Relaxed structures: amorphous La54Ta24Zr22 oxide

A learned potential made each cell by melting and quenching, and DFT then relaxed it at 0 K.

A cell of the glass, with its volume free (La19O67Ta9Zr8), relaxed in r2SCAN+rVV10:
103
Lattice="11.3493 0 0 0 11.3493 0 0 0 11.3493" pbc="T T T"
La 3.185 3.172 0.052
O 4.663 9.597 0.112
O 7.12 0.316 0.266
O 9.331 2.221 0.295
O 0.92 2.251 0.431
O 4.142 0.93 0.473
O 11.235 6.387 0.598
Zr 3.116 10.46 1.096
O 9.621 10.601 1.111
Zr 7.097 4.203 1.219
O 7.388 8.875 1.436
O 3.075 5.786 1.615
O 6.195 6.064 1.644
Zr 8.515 0.952 1.673
O 5.027 3.702 1.653
La 9.003 7.058 1.76
O 1.211 11.271 1.801
Zr 1.328 7.023 2.043
O 2.512 8.706 2.084
Ta 0.959 1.76 2.358
O 7.423 2.495 2.397
O 8.867 4.761 2.359
O 2.703 2.53 2.516
O 0.18 3.59 2.593
O 11.001 8.091 2.587
O 10.27 1.384 2.76
Zr 4.653 5.416 2.798
O 4.347 10.82 2.922
La 5.072 1.785 3.112
Zr 9.659 3.317 3.476
La 10.253 10.012 3.535
O 7.978 11.216 3.534
O 4.684 7.455 3.628
La 6.4 9.319 3.567
O 1.201 6.147 3.834
O 8.455 8.128 3.933
O 5.904 4.27 4.108
O 1.128 1.34 4.286
La 2.892 9.731 4.413
La 1.643 3.748 4.775
O 3.694 5.347 4.774
O 8.52 2.306 4.927
O 0.759 10.046 4.888
O 10.608 4.075 5.036
O 3.994 2.605 5.124
O 6.036 0.726 5.363
Ta 7.888 0.54 5.529
Ta 4.445 7.173 5.523
O 10.07 0.113 5.639
O 6.495 7.442 5.687
Ta 5.007 4.104 5.808
Ta 8.408 7.667 5.836
O 4.67 9.099 5.812
O 9.115 5.973 5.94
La 0.287 6.723 5.91
Ta 0.646 0.327 6.021
O 10.16 8.496 6.018
O 7.772 9.92 6.049
O 2.647 7.543 6.069
O 2.547 11.186 6.382
O 0.78 2.188 6.63
O 6.54 3.52 6.734
La 9.106 3.648 6.783
O 4.94 5.897 6.928
O 1.148 4.669 7.116
O 8.257 1.064 7.348
La 4.283 1.227 7.251
O 3.881 3.644 7.484
La 9.548 10.084 7.824
O 0.325 11.018 7.814
O 8.304 7.782 7.926
La 5.925 8.702 8.024
O 0.933 7.414 8.307
Ta 1.018 3.093 8.385
La 2.797 5.896 8.422
O 8.148 4.776 8.633
La 2.286 9.587 8.551
O 4.442 10.637 8.636
O 3.972 7.874 8.922
O 2.218 1.835 9.043
O 10.587 2.778 8.974
La 5.83 4.295 8.968
O 5.633 1.65 9.223
O 10.369 6.005 9.407
Ta 8.398 6.436 9.561
O 6.908 10.047 9.605
La 8.096 1.752 9.662
O 6.513 6.803 9.75
O 1.406 4.324 9.848
O 11.305 9.266 9.881
O 9.319 11.145 9.869
Ta 0.171 7.44 10.131
O 4.101 5.085 10.253
Zr 5.309 11.318 10.379
O 9.171 7.988 10.676
O 2.2 10.576 10.654
La 0.108 0.186 10.787
O 6.793 3.382 10.846
O 1.945 7.394 10.786
La 10.709 4.151 11.249
La 4.471 7.233 11.241
Zr 8.203 9.774 11.178
O 8.444 5.46 11.266

A cell of the glass, with its volume free (La20O66Ta8Zr8), relaxed in r2SCAN+rVV10:
102
Lattice="11.4445 0 0 0 11.4445 0 0 0 11.4445" pbc="T T T"
O 0.764 2.471 0.079
O 8.717 0.763 0.313
O 1.659 4.94 0.506
Zr 3.739 5.512 0.72
O 3.308 1.367 0.759
O 7.083 2.909 0.773
O 5.906 0.478 1.022
Ta 9.688 6.615 1.075
O 7.301 9.709 1.055
O 2.113 9.833 1.173
O 10.529 4.816 1.35
O 11.061 0.45 1.542
O 11.335 7.399 1.554
O 4.861 9.322 1.569
O 8.094 5.447 1.701
O 2.793 7.125 1.717
La 5.044 2.547 1.839
La 9.423 2.519 1.874
O 5.561 5.189 2.024
La 6.453 7.608 1.975
La 9.446 10.305 2.076
La 1.546 1.207 2.196
O 8.881 7.791 2.422
Ta 5.889 10.744 2.571
O 3.152 4.405 2.709
Zr 3.083 8.922 2.667
La 0.907 5.45 2.767
O 8.598 0.729 3.144
Ta 7.033 4.752 3.25
O 0.178 2.951 3.268
O 3.934 10.78 3.256
O 6.942 9.569 3.605
O 5.772 0.853 3.737
O 8.295 3.457 3.747
O 4.533 7.814 3.901
O 5.582 3.692 4.155
O 10.566 9.639 4.182
O 7.26 6.228 4.308
O 10.852 6.551 4.309
O 1.888 8.765 4.398
O 1.111 0.229 4.492
Zr 3.652 4.245 4.611
La 8.717 8.247 4.836
O 2.885 2.439 4.896
La 7.651 1.467 5.09
Ta 0.678 9.975 5.143
La 3.872 0.334 5.369
La 0.392 2.464 5.402
O 1.468 4.916 5.373
O 4.329 5.758 5.827
Ta 4.687 7.812 5.795
Ta 11.127 5.825 6.001
O 4.637 9.681 6.092
O 8.135 10.609 6.152
O 6.493 7.853 6.289
O 9.811 1.4 6.353
O 10.423 4.139 6.378
O 9.444 6.777 6.564
O 2.141 10.534 6.662
O 11.15 9.745 6.822
O 5.668 0.889 6.861
O 7.145 3.278 6.878
La 7.065 5.619 7.04
O 0.563 6.594 7.482
Zr 9.599 11.105 7.456
O 3.844 7.563 7.574
La 6.432 10.06 7.665
O 3.714 3.243 7.887
La 2.701 5.444 7.871
Zr 5.566 2.496 8.076
La 9.221 3.104 8.267
O 0.018 0.39 8.354
Ta 1.328 10.479 8.365
O 8.802 9.462 8.572
O 8.509 5.362 8.811
O 5.519 5.5 8.769
La 10.025 7.384 8.804
O 8.791 0.806 8.973
O 0.971 4.107 9.272
O 6.516 8.278 9.341
O 0.603 9.03 9.286
O 7.097 2.908 9.485
Zr 4.733 7.367 9.542
O 2.298 0.07 9.584
O 4.995 1.423 9.736
O 3.514 8.902 10.047
O 6.606 10.817 10.018
La 2.839 2.52 10.169
O 3.044 6.217 10.185
O 9.913 3.251 10.578
Zr 7.942 9.34 10.597
La 10.715 0.577 10.693
Zr 7.112 1.275 10.743
O 10.871 6.197 10.683
La 6.987 4.926 10.755
Ta 0.094 4.264 10.942
La 4.143 10.799 11.091
O 8.44 7.274 11.155
La 1.474 7.928 11.214
O 9.849 9.752 11.162
O 4.429 3.838 11.329
O 5.335 6.714 11.435

A cell of the glass, with its volume free (La19O67Ta9Zr8), relaxed in r2SCAN+rVV10:
103
Lattice="11.5087 0 0 0 11.5087 0 0 0 11.5087" pbc="T T T"
O 5.623 2.435 0.288
O 0.732 1.097 0.371
O 1.383 7.425 0.392
O 9.405 3.201 0.592
O 5.219 11.232 0.654
La 7.22 9.915 1.003
O 3.748 5.971 1.079
O 5.683 8.224 1.099
La 3.473 9.526 1.195
O 3.2 2.875 1.347
Ta 10.381 4.674 1.334
O 10.271 11.016 1.348
Ta 4.337 1.351 1.429
La 10.812 8.73 1.373
O 1.271 9.949 1.488
O 6.885 5.43 1.675
O 9.436 6.427 1.709
O 8.029 0.626 1.753
O 0.586 4.459 1.913
O 2.986 0.206 2.129
La 7.362 2.852 2.076
Zr 5.246 6.644 2.24
Zr 0.799 0.219 2.361
La 1.953 6.289 2.852
O 8.472 9.624 2.91
O 10.531 1.417 3.039
O 5.236 1.844 2.956
O 9.478 4.254 3.072
O 0.083 7.645 3.234
O 3.901 8.195 3.189
Ta 9.272 11.481 3.237
Zr 8.254 5.932 3.323
O 11.054 10.43 3.611
O 4.216 5.369 3.688
O 6.583 7.11 3.844
O 1.502 1.572 3.931
La 3.245 3.156 3.895
O 7.976 1.653 4.095
O 7.249 4.317 4.39
O 1.542 4.662 4.618
O 2.014 10.061 4.551
La 11.151 3.15 4.692
O 9.108 6.991 4.759
Zr 0.329 8.848 4.82
O 1.98 7.53 5.045
Zr 3.548 8.842 5.147
La 7.699 8.873 5.131
O 8.902 10.979 5.086
Ta 7.381 2.705 5.52
O 5.209 2.929 5.536
O 5.436 10.081 5.458
La 5.564 5.7 5.624
La 1.687 0.379 6.094
O 11.282 1.524 6.244
O 9.027 3.005 6.266
O 11.28 7.602 6.447
O 2.627 2.631 6.5
O 4.185 7.458 6.478
O 11.392 10.176 6.547
O 6.94 1.113 6.707
La 1.754 5.86 6.661
O 7.039 7.098 6.838
La 9.283 6.14 6.941
Ta 5.827 11.047 7.015
La 9.594 0.469 7.115
O 11.263 4.722 7.067
O 3.036 9.909 7.054
Ta 4.303 2.924 7.202
O 6.791 4.045 7.161
O 3.994 4.793 7.274
O 4.431 0.85 7.518
O 7.501 10.151 7.459
Zr 11.246 8.866 8.103
O 9.494 7.892 8.505
O 1.579 0.375 8.594
La 5.158 7.448 8.663
O 5.215 10.253 8.694
O 0.688 6.855 8.906
Zr 3.04 10.467 8.94
O 5.138 2.981 9.025
Ta 7.073 3.893 9.013
O 10.093 10.445 8.952
O 8.707 4.904 9.074
La 11.166 4.247 9.282
O 1.3 9.286 9.397
Zr 8.339 9.413 9.359
O 11.139 1.913 9.568
O 7.774 2.28 9.637
O 3.237 6.218 9.653
O 6.929 8.034 9.822
O 1.954 3.287 9.95
La 5.811 0.86 10.049
O 6.199 5.204 10.091
Ta 1.467 1.492 10.182
Ta 1.974 7.529 10.163
O 3.533 8.807 10.23
O 7.738 11.069 10.431
O 3.258 0.586 10.485
La 3.976 4.303 11.043
La 8.149 6.459 11.048
O 10.531 5.512 11.121
La 9.666 0.955 11.212
O 8.971 8.687 11.268

A cell of the glass, with its volume free (La20O66Ta8Zr8), relaxed in r2SCAN+rVV10:
102
Lattice="11.665 0 0 0 11.665 0 0 0 11.665" pbc="T T T"
O 10.669 3.826 0.007
O 9.013 0.024 0.074
Ta 0.502 2.818 0.373
O 2.337 3.742 0.358
O 0.601 9.772 0.434
O 0.026 1.025 0.626
O 4.974 2.703 0.843
O 7.835 2.391 0.872
La 7.464 9.926 1.044
La 9.447 6.685 1.111
O 5.225 8.242 1.443
Ta 6.213 1.402 1.612
La 1.669 5.926 1.692
O 7.39 5.289 2.09
La 9.851 1.024 2.229
O 0.8 3.212 2.236
Zr 0.505 9.137 2.299
O 2.244 8.098 2.36
O 11.239 7.282 2.477
O 8.093 8.22 2.521
O 7.496 0.155 2.58
O 4.751 0.479 2.568
La 3.329 2.94 2.619
O 3.632 5.145 2.966
O 10.423 10.454 2.985
La 3.791 9.726 3.114
O 1.659 10.619 3.217
O 6.407 2.589 3.319
La 6.275 7.049 3.301
O 9.541 3.005 3.511
Zr 7.903 4.001 3.575
O 11.442 1.124 4.022
O 0.876 5.478 3.991
O 9.281 5.886 4.088
O 6.23 9.704 4.278
O 4.366 7.846 4.369
Zr 11.148 6.846 4.541
O 0.108 8.776 4.502
La 8.629 9.572 4.571
Zr 0.143 10.98 4.607
La 11.633 3.244 4.743
La 5.978 0.464 4.762
O 2.538 2.574 4.763
La 2.966 6.155 5.093
O 7.398 4.69 5.384
O 7.1 7.454 5.603
O 4.149 10.474 5.656
O 7.854 11.596 5.685
O 9.692 7.741 5.935
Ta 8.524 6.131 6.047
O 10.346 10.563 5.972
O 4.301 4.445 6.213
Zr 5.406 8.737 6.158
O 1.424 10.595 6.217
O 0.861 6.934 6.29
O 10.47 5.221 6.373
O 4.319 1.321 6.515
O 1.574 4.221 6.544
Ta 3.185 2.977 6.551
Ta 2.956 11.492 6.809
O 10.663 1.969 6.883
O 4.23 7.362 6.958
O 1.849 1.438 7.215
La 11.445 8.952 7.326
La 9.16 0.209 7.505
Ta 0.422 5.486 7.577
O 6.268 9.414 7.821
O 8.192 5.985 7.899
Zr 0.21 1.892 8.426
O 3.26 10.778 8.436
O 3.319 3.284 8.475
La 4.361 5.599 8.475
O 9.473 9.579 8.632
O 11.604 3.97 8.702
O 2.015 6.011 8.691
O 11.162 6.706 8.776
O 11.657 11.634 8.93
O 7.451 0.524 9.193
La 7.81 7.98 9.374
La 9.463 4.475 9.5
O 0.889 9.065 9.481
La 5.43 11.05 9.558
O 9.775 1.842 9.701
O 7.52 3.218 10.068
Zr 1.172 7.234 10.144
O 5.567 6.897 10.174
O 1.366 2.143 10.298
O 4.691 4.357 10.365
O 3.83 0.912 10.491
Zr 3.423 2.839 10.498
La 1.912 11.197 10.549
La 10.487 10.257 10.638
Ta 8.169 1.484 10.661
O 6.289 9.26 10.788
O 8.322 5.937 10.855
O 3.74 9.731 10.942
O 2.989 7.088 11.238
Ta 4.636 8.131 11.311
O 9.014 8.648 11.459
O 6.405 0.391 11.648
La 6.495 4.567 11.64
O 0.104 6.564 11.616

A cell of the glass, with its volume free (La19O65Ta9Zr7), relaxed in r2SCAN+rVV10:
100
Lattice="11.4992 0 0 0 11.4992 0 0 0 11.4992" pbc="T T T"
O 1.009 7.123 0.032
O 0.028 4.771 0.1
O 8.626 0.112 0.371
O 10.337 2.174 0.472
La 2.788 5.101 0.623
O 9.769 6.943 0.57
La 4.438 0.457 0.804
O 6.416 4.252 0.814
La 2.401 8.797 0.832
O 9.113 4.404 0.908
O 6.432 10.144 0.938
O 4.03 7.035 1.035
O 1.485 2.994 1.141
O 11.418 9.394 1.079
O 6.461 1.681 1.272
O 6.993 7.331 1.386
La 11.32 0.266 1.453
Zr 10.956 3.629 1.69
O 2.228 11.318 1.715
O 4.104 2.672 1.805
Ta 5.889 3.288 2.39
La 8.351 6.053 2.508
La 5.369 8.392 2.643
La 7.593 0.036 2.754
O 2.852 4.709 2.93
O 4.627 10.854 2.957
O 9.758 10.976 2.962
O 0.079 2.21 3.104
Zr 2.273 2.818 3.136
O 2.789 8.858 3.18
O 6.241 5.09 3.269
O 7.418 2.544 3.435
O 10.565 4.795 3.39
O 10.001 7.599 3.517
Ta 2.667 10.766 3.576
O 6.985 9.584 3.852
O 0.756 10.574 3.884
O 2.875 1.146 4.101
Zr 10.514 9.49 4.111
O 5.013 3.031 4.255
Zr 11.309 6.351 4.597
La 4.417 5.316 4.765
O 4.773 7.653 4.782
O 1.749 6.13 4.936
La 10.66 2.882 5.21
O 1.65 3.217 5.178
O 7.645 0.524 5.262
Zr 6.714 2.607 5.408
O 0.147 8.258 5.441
La 5.658 10.295 5.493
O 3.267 10.447 5.478
La 2.678 8.092 5.786
O 9.498 9.833 5.773
O 8.518 3.405 5.968
O 10.717 5.367 6.213
O 5.431 1.274 6.449
O 10.311 0.895 6.456
La 2.914 1.379 6.474
O 6.054 4.25 6.601
Ta 8.658 11.37 6.771
La 1.559 4.751 7.023
O 3.617 5.836 7.028
O 7.301 9.993 7.326
O 8.26 7.403 7.447
O 4.919 8.84 7.42
O 1.381 10.925 7.502
La 10.472 8.407 7.558
La 8.141 4.953 7.685
O 1.205 7.317 7.699
O 0.61 2.228 7.779
O 3.393 3.244 7.787
O 7.867 1.16 7.936
Ta 11.461 0.413 8.121
Ta 6.606 8.218 8.097
Zr 4.696 4.648 8.325
O 9.946 10.678 8.254
Zr 5.871 1.347 8.47
O 6.04 6.414 8.479
O 4.04 0.509 8.614
La 3.209 9.926 8.907
O 6.231 3.168 9.158
O 1.576 5.108 9.443
O 9.966 3.87 9.548
O 10.624 6.773 9.612
Ta 1.403 6.996 9.571
O 0.468 8.904 9.747
O 3.084 7.691 9.854
O 6.648 8.788 9.871
O 0.253 0.61 9.964
O 6.509 0.271 10.148
O 8.009 5.467 10.134
La 0.573 2.921 10.174
O 4.276 4.935 10.286
O 9.164 9.287 10.64
Ta 9.789 5.395 10.767
O 3.614 10.246 11.036
Ta 7.529 10.395 10.988
La 5.948 6.426 11.061
La 7.889 2.612 11.159
Ta 10.706 8.371 11.201

A cell of the glass, with its volume free (La18O63Ta8Zr8), relaxed in r2SCAN+rVV10:
97
Lattice="11.2449 0 0 0 11.2449 0 0 0 11.2449" pbc="T T T"
O 7.343 7.79 0.39
La 0.28 0.73 0.46
O 0.037 5.441 0.663
O 2.812 9.817 0.749
La 4.159 0.523 0.764
La 5.899 3.885 0.832
La 2.482 5.798 0.777
O 1.058 7.974 0.932
O 10.303 2.787 0.958
O 8.304 4.933 1.123
O 9.327 0.339 1.197
O 7.182 1.816 1.388
La 5.355 8.604 1.356
O 5.961 6.128 1.818
O 9.76 7.364 1.793
O 3.668 4.296 1.92
Ta 7.764 6.632 1.921
O 2.132 1.49 2.144
O 3.328 7.542 2.243
O 0.506 10.269 2.307
O 4.676 2.121 2.402
Zr 9.079 2.219 2.517
Ta 1.987 8.848 2.467
La 9.222 9.868 2.631
O 5.577 10.689 2.71
O 7.394 8.332 2.936
Ta 3.027 3.055 3.226
Zr 6.312 1.323 3.271
O 7.286 3.305 3.336
O 1.475 4.124 3.413
O 10.887 1.316 3.484
O 2.92 10.245 3.46
La 10.879 5.991 3.649
Ta 1.266 0.369 3.682
O 8.288 5.95 3.72
O 8.234 0.745 3.757
O 9.735 3.721 3.863
O 1.124 7.91 3.892
O 5.023 8.053 4.544
O 2.158 1.676 4.742
O 4.099 3.404 4.773
Zr 4.869 9.989 4.767
Ta 8.026 4.35 4.929
O 9.109 9.69 4.979
O 5.551 0.772 5.083
O 0.808 10.492 5.127
La 7.42 7.774 5.264
La 0.235 3.161 5.439
O 10.056 7.189 5.446
La 2.905 7.228 5.773
O 7.132 2.841 5.858
O 0.974 5.385 5.862
O 6.989 5.548 5.991
Zr 10.769 9.016 5.968
O 6.479 9.823 6.136
O 3.593 9.719 6.246
La 8.199 0.416 6.28
Zr 5.046 2.391 6.292
O 9.391 4.531 6.296
O 1.169 8.219 6.928
O 9.772 2.094 7.187
O 10.656 10.726 7.251
La 1.967 10.992 7.278
O 1.2 2.193 7.436
O 3.894 1.22 7.482
La 10.981 6.206 7.603
O 5.076 3.744 7.734
O 3.5 6.195 7.769
O 9.705 8.291 7.832
O 6.737 1.311 7.991
La 7.418 3.818 8.089
La 5.399 10.433 8.285
O 5.555 8.019 8.619
Ta 10.978 2.189 8.651
O 8.021 10.21 8.918
Zr 10.052 10.013 9.02
La 3.323 2.95 9.103
O 10.657 3.982 9.11
O 3.23 10.031 9.064
Ta 4.638 6.401 9.212
O 6.4 5.653 9.448
La 7.748 7.773 9.423
O 9.997 0.859 9.693
O 0.834 7.281 9.799
O 0.695 10.253 9.871
O 1.253 2.004 10.019
O 9.514 6.198 10.049
O 8.08 3.22 10.238
O 3.876 4.915 10.346
Zr 2.175 8.911 10.272
La 7.597 0.844 10.519
O 4.885 2.187 10.625
O 3.773 7.489 10.614
O 9.748 8.828 10.742
O 5.768 10.471 10.914
Zr 9.665 4.253 11.02
Ta 10.704 7.236 11.22
